Relaxed surfaces of HfW2O8 (P213)

Miller indices refer to the conventional cell with roughly a = 9.3 Å. A slab's termination, or an adsorbate's site, needn't be the most stable one. Unless it was free, the lattice is the bulk crystal's, which may come from another functional.

A (100) slab (4 Hf, 32 O and 8 W atoms), relaxed in r2SCAN with the first 18 atoms held:
44
Lattice="9.1712 0 0 0 9.1712 0 0 0 24.9893" pbc="T T F"
O 1.724 0.409 10.687
O 6.256 8.823 10.724
O 4.238 1.771 10.824
O 8.762 7.363 10.771
W 5.953 1.367 11.127
W 0.837 8.334 11.658
O 1.771 2.915 12.147
O 6.394 6.309 12.086
O 4.434 4.434 12.343
O 9.019 0.152 12.647
O 6.357 1.671 12.843
O 1.808 7.447 12.904
W 5.423 5.423 13.332
W 1.367 3.218 13.862
O 8.823 2.815 14.165
O 4.177 6.394 14.218
O 6.309 4.177 14.303
O 1.671 4.934 14.266
O 7.498 2.956 7.455
O 0.327 4.786 7.603
O 2.858 6.355 7.71
W 8.474 3.817 8.562
W 3.245 5.94 9.308
O 0.547 2.701 9.449
O 7.502 5.122 9.521
O 4.981 6.5 9.549
O 3.016 4.12 9.582
O 6.967 2.38 10.18
Hf 2.263 2.404 10.331
Hf 6.832 6.793 10.279
O 2.209 6.873 10.382
O 6.794 6.884 14.607
Hf 6.849 2.181 14.658
Hf 2.246 6.964 14.71
O 2.381 2.205 14.809
O 7.602 0.466 15.408
O 0.395 7.257 15.44
O 5.132 1.884 15.54
O 2.917 8.635 15.468
W 7.831 7.816 15.681
W 3.888 0.768 16.427
O 7.444 7.402 17.279
O 4.912 8.971 17.386
O 2.913 1.63 17.535

A (100) slab (4 Hf, 32 O and 8 W atoms), relaxed in r2SCAN with the first 22 atoms held:
44
Lattice="9.1712 0 0 0 9.1712 0 0 0 24.9893" pbc="T T F"
O 7.498 2.956 6.205
O 0.327 4.786 6.353
O 2.858 6.355 6.46
W 8.474 3.817 7.312
W 3.245 5.94 8.058
O 0.547 2.701 8.199
O 3.016 4.12 8.332
O 7.502 5.122 8.271
O 4.981 6.5 8.299
O 6.967 2.38 8.93
Hf 6.832 6.793 9.029
Hf 2.263 2.404 9.081
O 2.209 6.873 9.132
O 1.724 0.409 9.437
O 8.762 7.363 9.521
O 6.256 8.823 9.474
O 4.238 1.771 9.574
W 5.953 1.367 9.877
W 0.837 8.334 10.408
O 6.394 6.309 10.836
O 1.771 2.915 10.897
O 4.434 4.434 11.093
O 9.037 0.149 11.423
O 6.335 1.542 11.64
O 1.89 7.5 11.667
W 5.477 5.34 12.135
W 1.458 3.157 12.691
O 6.403 4.041 12.978
O 4.232 6.179 13.141
O 8.938 2.771 13.172
O 1.81 4.831 13.198
Hf 6.943 2.062 13.421
O 6.863 6.717 13.372
O 2.526 2.099 13.514
Hf 2.326 6.919 13.458
O 7.652 0.306 14.133
O 0.474 7.159 14.202
O 3.047 8.548 14.253
O 5.268 1.816 14.387
W 7.898 7.674 14.435
W 3.991 0.696 15.228
O 7.508 7.29 16.04
O 4.969 8.916 16.248
O 2.964 1.572 16.274

A (100) slab with OH added as an adsorbate (1 H, 4 Hf, 33 O and 8 W atoms, net moment 1 μB), relaxed in r2SCAN with the first 22 atoms held:
46
Lattice="9.1712 0 0 0 9.1712 0 0 0 24.9893" pbc="T T F"
O 7.498 2.956 6.205
O 0.327 4.786 6.353
O 2.858 6.355 6.46
W 8.474 3.817 7.312
W 3.245 5.94 8.058
O 0.547 2.701 8.199
O 3.016 4.12 8.332
O 7.502 5.122 8.271
O 4.981 6.5 8.299
O 6.967 2.38 8.93
Hf 6.832 6.793 9.029
Hf 2.263 2.404 9.081
O 2.209 6.873 9.132
O 1.724 0.409 9.437
O 8.762 7.363 9.521
O 6.256 8.823 9.474
O 4.238 1.771 9.574
W 5.953 1.367 9.877
W 0.837 8.334 10.408
O 6.394 6.309 10.836
O 1.771 2.915 10.897
O 4.434 4.434 11.093
O 9.038 0.165 11.392
O 6.333 1.637 11.61
O 1.853 7.513 11.741
W 5.45 5.352 12.118
W 1.368 3.125 12.663
O 8.814 2.803 12.929
O 6.242 4.035 13.038
O 4.199 6.251 13.087
O 1.764 4.793 13.281
O 6.929 6.627 13.374
Hf 2.245 6.78 13.468
O 2.252 1.985 13.568
Hf 6.921 2.138 13.579
O 7.744 0.219 13.95
O 5.084 1.212 14.08
O 0.361 7.194 14.223
W 7.788 7.68 14.468
O 3.078 8.162 14.673
W 4.538 9.133 15.235
O 7.163 2.694 15.392
O 5.971 8.061 15.442
H 7.024 3.048 16.266
O 7.977 7.156 16.269
O 4.179 0.692 16.73

A (100) slab with OH added as an adsorbate (1 H, 4 Hf, 33 O and 8 W atoms, net moment 1 μB), relaxed in HSE06+D4 with the first 22 atoms held:
46
Lattice="9.1712 0 0 0 9.1712 0 0 0 24.9893" pbc="T T F"
O 7.498 2.956 6.205
O 0.327 4.786 6.353
O 2.858 6.355 6.46
W 8.474 3.817 7.312
W 3.245 5.94 8.058
O 0.547 2.701 8.199
O 3.016 4.12 8.332
O 7.502 5.122 8.271
O 4.981 6.5 8.299
O 6.967 2.38 8.93
Hf 6.832 6.793 9.029
Hf 2.263 2.404 9.081
O 2.209 6.873 9.132
O 1.724 0.409 9.437
O 8.762 7.363 9.521
O 6.256 8.823 9.474
O 4.238 1.771 9.574
W 5.953 1.367 9.877
W 0.837 8.334 10.408
O 6.394 6.309 10.836
O 1.771 2.915 10.897
O 4.434 4.434 11.093
O 9.043 0.154 11.388
O 6.33 1.639 11.6
O 1.855 7.519 11.729
W 5.442 5.354 12.104
W 1.358 3.143 12.651
O 8.81 2.824 12.9
O 6.244 4.054 13.023
O 4.195 6.25 13.065
O 1.751 4.809 13.258
O 6.936 6.656 13.356
Hf 2.241 6.791 13.457
O 2.23 2.013 13.562
Hf 6.923 2.157 13.564
O 7.745 0.232 13.919
O 5.09 1.23 14.073
O 0.355 7.222 14.198
W 7.788 7.704 14.44
O 3.106 8.17 14.642
W 4.552 9.143 15.212
O 7.184 2.706 15.371
O 5.989 8.087 15.417
O 8.005 7.162 16.241
H 7.085 3.041 16.256
O 4.187 0.683 16.704

A (111) slab (8 Hf, 64 O and 16 W atoms), relaxed in r2SCAN+rVV10 with the first 39 atoms held:
88
Lattice="12.9349 0 0 6.4674 11.2019 0 0 0 27.3768" pbc="T T F"
O 12.874 5.696 11.575
O 14.5 8.301 11.575
O 11.431 8.407 11.575
O 14.744 3.618 12.153
O 8.696 7.826 12.153
O 15.364 10.96 12.153
O 7.401 2.266 12.27
O 4.73 3.66 12.27
O 7.272 5.276 12.27
O 11.943 3.232 12.781
O 17.099 8.727 12.781
O 9.762 10.445 12.781
W 8.401 1.116 13.201
W 3.234 3.368 13.201
W 7.768 6.717 13.201
O 12.935 7.468 13.592
O 3.234 1.734 13.779
O 9.816 1.933 13.779
O 6.353 7.534 13.779
O 7.472 0.497 14.596
W 11.758 3.054 14.572
O 3.162 4.482 14.596
O 8.768 6.222 14.596
W 17.346 8.655 14.572
W 9.701 10.694 14.572
O 6.467 3.734 14.779
O 13.158 3.863 15.143
O 9.701 9.078 15.143
O 15.946 9.464 15.143
O 1.669 0.111 15.237
O 12.004 1.39 15.237
O 5.729 9.701 15.237
O 4.738 0.146 15.336
O 10.439 4.03 15.336
O 4.225 7.026 15.336
W 12.935 7.468 15.324
O 14.359 6.563 15.91
O 11.439 6.687 15.91
O 13.007 9.154 15.91
O 4.204 1.263 7.675
O 9.739 3.009 7.675
O 5.459 6.93 7.675
O 0 0 8.361
W 4.238 1.219 9.376
W 9.76 3.061 9.376
W 5.404 6.922 9.376
O 12.935 7.468 9.483
O 9.792 1.43 9.962
O 2.81 2.006 9.962
O 5.697 2.168 9.994
O 8.209 3.85 9.994
O 11.328 3.904 9.957
O 5.497 5.184 9.994
O 6.8 7.765 9.962
O 16.825 7.858 9.957
O 10.652 10.642 9.957
W 0 0 10.053
O 13.006 1.714 10.632
O 7.916 10.283 10.632
O 17.883 10.407 10.632
Hf 6.467 3.734 10.983
Hf 12.885 3.676 11.163
W 12.935 7.468 11.181
Hf 16.243 9.321 11.163
Hf 9.676 9.407 11.163
Hf 16.102 5.594 16.353
Hf 9.728 5.662 16.353
Hf 12.974 11.148 16.353
W 6.467 3.734 16.481
Hf 0 0 16.563
O 6.448 1.976 16.953
O 4.955 4.63 16.953
O 8 4.596 16.953
O 14.855 4.45 17.434
O 9.361 7.314 17.434
O 14.589 10.64 17.434
O 13.227 1.819 17.506
O 7.897 10.04 17.506
O 17.681 10.545 17.506
O 11.742 4.479 17.578
O 16.12 7.929 17.578
O 10.943 9.995 17.578
W 13.256 3.614 17.952
W 9.436 9.117 17.952
W 16.112 9.673 17.952
O 13.341 3.617 19.644
O 9.397 9.042 19.644
O 16.066 9.745 19.644

A (110) slab (8 Hf, 64 O and 16 W atoms), relaxed in r2SCAN+rVV10 with the first 54 atoms held:
88
Lattice="9.1463 0 0 0 12.9349 0 0 0 31.3982" pbc="T T F"
O 6.295 4.902 11.84
O 6.381 7.972 11.779
W 5.405 6.467 12.026
O 1.667 5.463 12.345
O 2.766 0.931 12.353
O 7.339 2.303 12.578
O 6.24 10.706 12.586
W 0.832 9.701 12.905
O 1.722 11.266 13.091
O 1.808 8.197 13.152
O 4.168 6.528 13.344
O 0.406 0.738 14.021
O 6.779 6.467 13.967
Hf 2.301 0 14.103
O 6.941 0.115 14.082
W 8.314 2.057 14.082
O 0.158 3.457 14.082
Hf 2.272 6.447 14.082
W 5.94 11.635 14.082
O 4.226 12.13 14.154
O 8.989 9.701 14.305
O 0.347 6.396 14.887
O 2.805 4.658 15.015
O 2.906 1.738 15.087
W 7.779 6.467 15.382
O 6.342 10.634 15.507
O 7.425 2.242 15.647
O 2.852 7.459 15.751
O 1.768 12.002 15.891
W 3.206 3.234 16.016
O 7.479 7.964 16.311
O 7.378 5.043 16.383
O 4.921 3.305 16.512
O 4.416 0 17.093
O 8.799 10.506 17.244
Hf 6.845 3.254 17.316
O 4.731 6.244 17.316
W 3.741 7.645 17.316
O 2.368 9.586 17.316
Hf 6.874 9.701 17.295
W 1.367 11.001 17.316
O 2.205 3.234 17.431
O 4.979 8.963 17.377
O 8.741 3.173 18.054
O 6.381 1.504 18.246
O 6.295 11.37 18.307
W 5.405 0 18.493
O 2.766 7.398 18.82
O 1.667 11.93 18.812
O 7.339 8.771 19.046
O 6.24 4.239 19.053
W 0.832 3.234 19.373
O 1.808 1.73 19.619
O 1.722 4.799 19.558
O 6.442 12.516 7.981
O 2.738 1.043 9.341
O 1.699 5.445 9.497
W 6.435 12.527 9.675
O 5.623 10.685 9.865
O 7.062 1.348 9.968
O 7.854 11.627 10.416
O 4.86 2.78 10.628
O 8.653 4.022 10.594
O 4.421 6.465 10.637
O 4.87 0.132 10.709
W 3.554 1.466 10.769
O 2.275 3.072 10.936
Hf 6.843 3.115 10.884
W 1.258 4.523 10.852
Hf 6.92 9.829 10.96
O 8.948 9.485 11.457
O 4.375 0.216 19.941
Hf 2.347 12.807 20.439
W 5.831 5.178 20.546
Hf 2.27 6.586 20.514
O 6.848 6.629 20.463
W 8.127 8.235 20.629
O 0.296 9.569 20.69
O 8.994 3.236 20.761
O 4.079 5.679 20.804
O 0.287 6.921 20.77
O 3.281 11.009 20.983
O 2.489 8.353 21.43
O 1.05 11.951 21.533
W 1.862 10.109 21.723
O 6.272 4.256 21.901
O 7.311 8.658 22.057
O 1.869 10.12 23.417

A (111) slab (12 Hf, 96 O and 24 W atoms), relaxed in r2SCAN+rVV10 with the first 60 atoms held:
132
Lattice="12.9349 0 0 6.4674 11.2019 0 0 0 32.6575" pbc="T T F"
O 11.943 3.232 12.781
O 17.099 8.727 12.781
O 9.762 10.445 12.781
W 8.401 1.116 13.201
W 3.234 3.368 13.201
W 7.768 6.717 13.201
O 12.935 7.468 13.592
O 3.234 1.734 13.779
O 9.816 1.933 13.779
O 6.353 7.534 13.779
O 7.472 0.497 14.596
W 11.758 3.054 14.572
O 3.162 4.482 14.596
O 8.768 6.222 14.596
W 17.346 8.655 14.572
W 9.701 10.694 14.572
O 6.467 3.734 14.779
O 13.158 3.863 15.143
O 9.701 9.078 15.143
O 15.946 9.464 15.143
O 1.669 0.111 15.237
O 12.004 1.39 15.237
O 5.729 9.701 15.237
O 4.738 0.146 15.336
O 10.439 4.03 15.336
O 4.225 7.026 15.336
W 12.935 7.468 15.324
O 14.359 6.563 15.91
O 11.439 6.687 15.91
O 13.007 9.154 15.91
Hf 0 0 16.398
Hf 9.701 5.625 16.364
Hf 16.148 5.589 16.364
Hf 12.956 11.19 16.364
W 6.467 3.734 16.494
O 6.407 1.962 16.856
O 8.032 4.567 16.856
O 4.963 4.673 16.856
O 15.164 4.092 17.434
O 8.897 7.226 17.434
O 14.744 11.086 17.434
O 13.739 1.542 17.551
O 7.401 9.734 17.551
O 17.665 11.128 17.551
O 10.632 4.993 18.061
O 16.229 6.711 18.061
O 11.943 10.7 18.061
W 14.235 2.983 18.482
W 8.401 8.584 18.482
W 16.169 10.836 18.482
O 6.467 3.734 18.872
O 12.82 3.8 19.06
O 16.169 9.202 19.06
O 9.816 9.401 19.06
O 9.629 0.748 19.877
O 2.301 2.488 19.877
W 10.878 4.921 19.852
W 16.169 6.96 19.852
O 7.472 7.965 19.877
W 11.758 10.522 19.852
O 4.151 1.295 7.724
O 9.738 2.947 7.724
O 5.514 6.96 7.724
O 0 0 8.299
O 12.935 7.468 9.038
W 4.23 1.252 9.425
W 9.736 3.037 9.425
W 5.437 6.913 9.425
W 0 0 9.99
O 5.711 2.175 10.011
O 8.195 3.858 10.011
O 11.293 3.89 10.006
O 5.496 5.168 10.011
O 16.855 7.835 10.006
O 10.657 10.679 10.006
O 9.748 1.418 10.051
O 2.822 2.05 10.051
O 6.832 7.733 10.051
O 13.016 1.714 10.569
O 7.911 10.275 10.569
O 17.878 10.415 10.569
W 12.935 7.468 10.727
Hf 6.467 3.734 11.024
Hf 12.909 3.659 11.141
Hf 9.649 9.395 11.141
Hf 16.247 9.35 11.141
O 13.124 5.707 11.15
O 11.315 8.184 11.15
O 14.365 8.513 11.15
O 14.718 3.652 12.179
O 8.738 7.831 12.179
O 15.348 10.921 12.179
O 7.397 2.264 12.295
O 4.729 3.664 12.295
O 7.276 5.275 12.295
O 0 0 20.043
O 3.898 0.3 20.446
O 10.727 3.226 20.446
O 12.238 5.959 20.443
O 14.59 7.619 20.443
O 4.778 7.677 20.446
O 11.976 8.826 20.443
O 6.647 0.119 20.587
W 6.467 3.734 20.564
O 3.247 5.386 20.587
O 9.509 5.697 20.587
O 4.98 2.882 21.027
O 7.949 2.872 21.027
O 6.474 5.448 21.027
W 0 0 21.746
Hf 3.379 1.832 21.71
Hf 9.659 2.011 21.71
Hf 6.364 7.36 21.71
Hf 12.935 7.468 21.742
O 1.552 0.837 22.221
O 11.434 0.925 22.221
O 6.417 9.439 22.221
O 8.261 0.832 22.679
O 3.057 3.632 22.679
O 14.47 6.335 22.689
O 8.084 6.738 22.679
O 11.186 6.705 22.689
O 13.149 9.364 22.689
O 5.032 0.822 22.755
O 9.707 3.947 22.755
O 4.663 6.433 22.755
W 16.049 5.455 23.059
W 9.635 5.777 23.059
W 13.121 11.172 23.059
O 16.027 5.418 24.75
O 9.613 5.815 24.75
O 13.164 11.171 24.75

A (110) slab (12 Hf, 96 O and 24 W atoms), relaxed in r2SCAN+rVV10 with the first 56 atoms held:
132
Lattice="9.1463 0 0 0 12.9349 0 0 0 37.8656" pbc="T T F"
O 0.347 6.396 14.887
O 2.805 4.658 15.015
O 2.906 1.738 15.087
W 7.779 6.467 15.382
O 6.342 10.634 15.507
O 7.425 2.242 15.647
O 2.852 7.459 15.751
O 1.768 12.002 15.891
W 3.206 3.234 16.016
O 7.479 7.964 16.311
O 7.378 5.043 16.383
O 4.921 3.305 16.512
O 4.416 0 17.093
O 8.799 10.506 17.244
Hf 6.845 3.254 17.316
O 4.731 6.244 17.316
W 3.741 7.645 17.316
O 2.368 9.586 17.316
Hf 6.874 9.701 17.295
W 1.367 11.001 17.316
O 2.205 3.234 17.431
O 4.979 8.963 17.377
O 8.741 3.173 18.054
O 6.381 1.504 18.246
O 6.295 11.37 18.307
W 5.405 0 18.493
O 2.766 7.398 18.82
O 1.667 11.93 18.812
O 7.339 8.771 19.046
O 6.24 4.239 19.053
W 0.832 3.234 19.373
O 1.808 1.73 19.619
O 1.722 4.799 19.558
O 4.168 0.061 19.811
O 6.779 0 20.435
W 5.94 5.167 20.55
O 6.941 6.582 20.55
O 0.406 7.206 20.489
W 8.314 8.524 20.55
O 0.158 9.924 20.55
Hf 2.272 12.914 20.55
O 4.226 5.663 20.621
Hf 2.301 6.467 20.57
O 8.989 3.234 20.773
O 0.347 12.863 21.354
O 2.805 11.126 21.483
O 2.906 8.205 21.554
W 7.779 0 21.85
O 6.342 4.167 21.974
O 7.425 8.71 22.115
O 2.852 0.991 22.218
O 1.768 5.534 22.359
W 3.206 9.701 22.483
O 7.479 1.496 22.779
O 7.378 11.51 22.85
O 4.921 9.773 22.979
O 7.321 12.48 8.215
O 2.532 1.272 9.375
O 1.837 4.95 9.629
W 6.731 12.61 9.797
O 6.098 10.731 9.882
O 7.088 1.508 10.045
O 4.872 0.159 10.222
O 4.353 6.916 10.54
O 4.763 2.802 10.642
W 3.577 1.398 10.706
O 8.643 3.892 10.828
Hf 6.734 3.197 10.997
W 1.26 4.31 11.088
O 0.104 9.562 11.056
O 7.895 11.999 11.092
Hf 7.153 10.046 11.303
O 2.241 2.876 11.475
O 6.157 5.124 11.531
O 6.507 8.138 11.695
W 5.371 6.713 11.877
O 3.024 0.585 12.282
O 1.554 5.552 12.387
W 0.747 9.731 12.716
O 5.823 10.756 12.677
O 6.952 2.378 12.754
O 1.701 11.207 13.062
O 4.142 6.694 13.243
O 1.639 8.284 13.264
O 8.351 9.886 13.521
O 0.358 0.766 13.926
O 0.008 3.449 13.92
Hf 2.261 0.033 14.033
W 8.199 2.031 14.049
Hf 2.289 6.451 14.044
O 6.793 6.475 13.956
O 6.872 0.136 14.081
W 5.81 11.693 14.19
O 4.125 12.166 14.444
O 8.698 4.002 23.422
W 1.237 4.476 23.676
W 3.626 1.203 23.816
O 2.299 3.098 23.785
Hf 6.834 3.201 23.833
Hf 6.862 9.717 23.822
O 4.932 2.468 23.94
O 2.22 9.694 23.91
O 4.581 12.719 23.945
O 3.778 6.283 24.345
O 6.212 7.884 24.601
O 8.715 9.474 24.623
O 6.275 4.961 24.804
O 2.379 0.856 25.112
W 5.32 6.438 25.149
O 1.25 5.413 25.189
O 6.128 10.617 25.478
O 7.597 2.649 25.583
W 0.798 9.455 25.989
O 1.934 8.031 26.17
O 1.584 11.044 26.334
O 6.814 0.357 26.391
Hf 2.58 6.122 26.563
O 3.322 4.169 26.773
O 4.678 6.607 26.81
W 5.833 11.859 26.778
Hf 2.161 0.037 26.869
O 4.07 12.277 27.037
O 0.189 0.432 27.223
W 8.15 1.836 27.16
O 8.926 9.253 27.326
O 0.299 3.075 27.644
O 2.514 1.726 27.82
O 1.525 5.437 27.984
W 2.158 3.559 28.069
O 6.411 11.218 28.236
O 7.106 1.962 28.491
O 2.748 3.689 29.65

A (210) slab (12 Hf, 96 O and 24 W atoms), relaxed in r2SCAN+rVV10 with the first 70 atoms held:
132
Lattice="9.1463 0 0 0 20.4518 0 0 0 29.6134" pbc="T T F"
Hf 6.845 5.133 11.746
O 1.667 0.619 11.818
W 5.405 1.673 11.833
O 2.205 5.077 11.848
Hf 2.301 15.332 11.759
O 6.941 15.448 11.775
O 0.406 16.058 11.915
O 6.381 3.178 12.075
O 7.479 9.918 12.281
O 8.741 4.822 12.42
O 6.342 12.706 12.363
W 8.314 17.29 12.389
O 4.731 7.969 12.691
O 0.158 18.618 12.832
O 4.168 1.314 13.103
W 3.741 9.297 13.134
O 1.768 13.882 13.16
O 2.906 16.669 13.242
O 1.808 2.958 13.448
O 4.979 10.529 13.608
O 6.779 1.059 13.675
W 0.832 4.463 13.69
O 6.24 5.517 13.705
O 2.368 11.14 13.748
Hf 2.272 1.003 13.778
Hf 6.874 11.255 13.764
O 7.425 16.971 13.933
O 8.799 12.034 13.97
O 2.805 19.463 14.097
W 1.367 12.482 14.195
O 1.722 5.889 14.361
O 0.347 0.7 14.525
O 2.766 8.588 14.483
O 4.416 14.387 14.595
W 3.206 17.795 14.596
W 7.779 0.611 15.017
O 8.989 4.02 15.018
O 7.339 9.819 15.131
O 4.921 17.706 15.089
O 6.295 12.518 15.252
W 5.94 5.925 15.418
O 7.378 19.395 15.516
O 4.226 6.372 15.643
O 2.852 1.435 15.681
Hf 2.301 7.152 15.849
Hf 6.845 17.404 15.836
O 6.941 7.267 15.866
O 1.667 12.89 15.908
W 5.405 13.944 15.923
O 2.205 17.348 15.938
O 0.406 7.878 16.005
O 6.381 15.449 16.165
O 7.479 1.737 16.372
O 6.342 4.525 16.453
W 8.314 9.109 16.48
O 8.741 17.093 16.51
O 4.731 20.24 16.781
O 0.158 10.437 16.922
W 3.741 1.117 17.224
O 4.168 13.585 17.193
O 1.768 5.701 17.251
O 2.906 8.489 17.332
O 1.808 15.229 17.539
O 4.979 2.348 17.699
O 2.368 2.959 17.838
O 6.779 13.33 17.766
W 0.832 16.734 17.78
O 6.24 17.788 17.795
Hf 6.874 3.074 17.855
Hf 2.272 13.274 17.868
O 3.443 17.123 7.675
O 9.131 12.58 8.458
O 2.352 10.898 8.853
O 5.357 18.899 9.044
O 1.825 1.36 9.091
O 2.847 4.83 9.178
W 4.006 17.458 9.246
W 1.248 12.273 9.549
O 5.206 16.26 9.58
O 8.966 19.893 9.603
O 6.208 13.573 9.707
O 6.214 9.177 9.834
O 2.776 19.267 9.775
Hf 7.002 19.43 9.858
O 9.068 8.745 9.956
Hf 1.833 9.362 10.01
W 1.525 0.026 10.098
O 2.652 7.481 10.096
O 1.772 13.803 10.326
O 2.73 16.732 10.422
O 4.441 2.098 10.503
W 3.201 5.747 10.557
O 0.672 11.107 10.784
O 5.018 5.469 10.897
W 7.495 8.791 10.882
O 6.42 0.323 11.124
O 7.24 17.985 11.077
W 5.89 14.125 11.294
O 7.329 7.055 11.355
O 2.86 9.717 11.61
O 4.124 14.487 11.605
O 8.698 3.92 18.008
O 7.433 8.689 18.004
W 1.317 4.282 18.319
O 2.756 11.351 18.259
O 2.667 0.422 18.536
O 1.847 18.083 18.49
W 2.922 9.616 18.732
O 0.444 12.937 18.716
O 5.245 7.299 18.829
W 7.775 12.659 19.056
O 9.014 16.308 19.11
O 7.303 1.675 19.192
O 6.345 4.603 19.287
O 7.225 10.926 19.517
W 6.099 18.381 19.515
Hf 6.406 9.045 19.603
O 4.495 9.662 19.657
O 1.641 9.229 19.78
Hf 2.429 19.429 19.756
O 7.349 19.591 19.838
O 1.635 4.833 19.906
O 0.633 2.146 20.033
O 4.393 18.965 20.011
W 5.821 6.134 20.065
W 8.579 0.949 20.368
O 7.42 13.577 20.436
O 6.398 17.046 20.523
O 0.784 19.959 20.57
O 6.926 7.509 20.761
O 4.558 5.826 21.155
O 8.016 1.283 21.939

A (211) slab (12 Hf, 96 O and 24 W atoms), relaxed in r2SCAN+rVV10 with the first 81 atoms held:
132
Lattice="12.9349 0 0 0 15.8419 0 0 0 30.2403" pbc="T T F"
O 7.401 12.745 11.76
O 1.809 14.059 12.101
O 12.874 0.369 12.249
O 4.73 14.059 12.225
W 10.878 7.44 12.326
W 8.401 11.351 12.255
W 0 2.16 12.498
O 10.693 5.649 12.504
W 6.467 6.07 12.64
O 11.943 13.485 12.564
O 7.272 15.583 12.764
O 7.892 5.021 12.89
O 4.971 5.139 12.932
Hf 3.234 3.986 13.006
Hf 9.68 3.952 12.994
O 3.234 7.648 13.006
W 3.234 9.363 13.006
O 3.234 11.741 13.006
W 3.234 13.474 13.006
O 1.565 2.825 13.117
O 9.478 8.012 13.135
O 9.816 11.928 13.072
O 11.431 2.924 13.152
O 12.197 8.205 13.302
O 7.472 10.302 13.364
O 8.696 2.184 13.503
O 6.539 7.465 13.754
O 1.669 9.724 13.839
O 4.738 9.724 13.945
W 7.768 0.789 14.122
W 11.758 12.721 14.193
O 12.004 10.93 14.265
O 4.164 2.825 14.396
O 2.429 5.139 14.548
O 6.467 13.293 14.615
O 0 1.367 14.74
O 3.162 14.059 14.692
O 6.353 1.367 14.939
Hf 0 9.233 14.897
Hf 6.488 9.233 14.861
O 9.762 4.444 14.968
O 0.223 13.293 15.002
O 10.439 13.386 15.239
O 8.768 15.7 15.272
O 0.933 7.465 15.494
O 8.277 8.778 15.835
W 1.934 6.07 15.989
O 11.197 8.778 15.959
O 6.407 10.93 15.983
W 4.411 2.16 16.06
O 4.225 0.369 16.238
W 6.467 12.721 16.232
O 5.476 8.205 16.298
W 0 0.789 16.374
O 0.804 10.302 16.498
O 1.425 15.583 16.624
O 9.701 2.367 16.74
W 9.701 4.082 16.74
O 9.701 6.46 16.74
W 9.701 8.193 16.74
Hf 3.213 14.513 16.728
Hf 9.701 14.547 16.74
O 11.439 15.7 16.666
O 3.349 6.648 16.806
O 3.011 2.731 16.869
O 8.032 13.386 16.851
O 4.963 13.485 16.886
O 5.729 2.924 17.036
O 1.005 5.021 17.098
O 2.229 12.745 17.237
O 0.072 2.184 17.488
O 8.136 4.444 17.573
O 11.205 4.444 17.679
W 5.29 7.44 17.927
W 1.3 11.351 17.856
O 5.537 5.649 17.999
O 10.632 13.386 18.13
O 0 8.012 18.349
O 8.897 15.7 18.282
O 9.629 8.778 18.426
O 6.467 11.928 18.474
O 9.776 0.744 8.36
O 5.453 2.697 9.044
W 9.845 0.05 9.908
O 11.46 14.898 10.044
O 8.267 14.977 10.21
O 5.48 0.228 10.55
W 5.361 2.086 10.631
O 10.903 7.933 10.681
O 8.873 10.513 10.841
O 0.032 2.693 10.887
O 6.464 6.613 11.03
O 9.975 1.344 11.058
O 3.282 9.792 11.33
Hf 6.603 14.53 11.297
Hf 12.899 14.544 11.341
O 6.767 2.622 11.482
O 3.867 2.855 11.48
Hf 0.078 3.962 18.541
O 3.16 0.381 18.609
O 3.805 8.211 18.66
O 12.833 11.901 18.684
Hf 6.422 3.858 18.766
O 6.63 8.001 18.868
O 2.321 10.462 19.079
O 10.67 2.135 19.334
W 9.136 1.275 19.447
O 7.695 2.463 19.361
O 4.672 2.92 19.414
O 1.636 3.032 19.401
W 3.139 1.916 19.547
O 0.086 5.642 19.802
W 10.309 12.563 19.75
W 0.058 7.468 19.966
O 8.569 12.605 19.962
O 10.59 10.759 20.16
W 6.611 11.482 20.16
O 6.591 5.279 20.331
Hf 3.542 9.158 20.293
Hf 9.529 9.083 20.371
O 5.007 10.45 20.351
O 7.905 10.197 20.646
O 11.435 8.035 20.704
O 1.593 8.167 20.677
O 9.087 0.603 21.008
O 4.963 7.78 21.046
O 10.999 13.511 20.983
O 8.254 7.601 21.076
O 3.098 1.421 21.166
W 6.58 6.854 21.227
O 6.217 12.745 21.232
O 6.528 6.397 22.854
